Relaxed surfaces of MoWO6 (Pc)

Miller indices refer to the conventional cell with roughly a = 5.3 Å, b = 5.2 Å, c = 7.7 Å, beta = 91.5°. A slab's termination, or an adsorbate's site, needn't be the most stable one. Unless it was free, the lattice is the bulk crystal's, which may come from another functional.

A (010) slab (4 Mo, 24 O and 4 W atoms), relaxed in r2SCAN with the first 12 atoms held:
32
Lattice="5.2775 0 0 -0.2081 7.7939 0 0 0 25.8376" pbc="T T F"
O 4.052 4.103 11.392
O 0.93 7.583 11.45
O 1.396 4.162 11.833
O 3.563 7.533 11.81
O 5.187 1.918 12.572
Mo 5.006 3.601 12.851
Mo 4.902 7.498 12.987
O 5.083 5.815 13.266
O 1.5 0.265 14.005
O 3.667 3.637 14.028
O 4.156 0.206 14.446
O 1.034 3.686 14.387
O 5.051 2.051 6.97
Mo 5.029 2.09 8.631
O 1.348 0.808 8.956
O 3.705 3.294 9.003
O 4.061 0.633 9.245
O 1.071 3.396 9.258
O 2.419 5.827 9.869
W 2.429 0.376 10.331
W 2.403 4.128 10.33
O 2.535 1.99 10.971
O 2.431 5.887 14.867
W 2.507 0.231 15.507
W 2.325 4.273 15.507
O 2.523 1.93 15.969
O 3.957 4.53 16.592
O 0.967 7.293 16.58
O 3.601 7.191 16.834
O 1.244 4.705 16.882
Mo 4.925 5.987 17.206
O 4.947 5.948 18.868
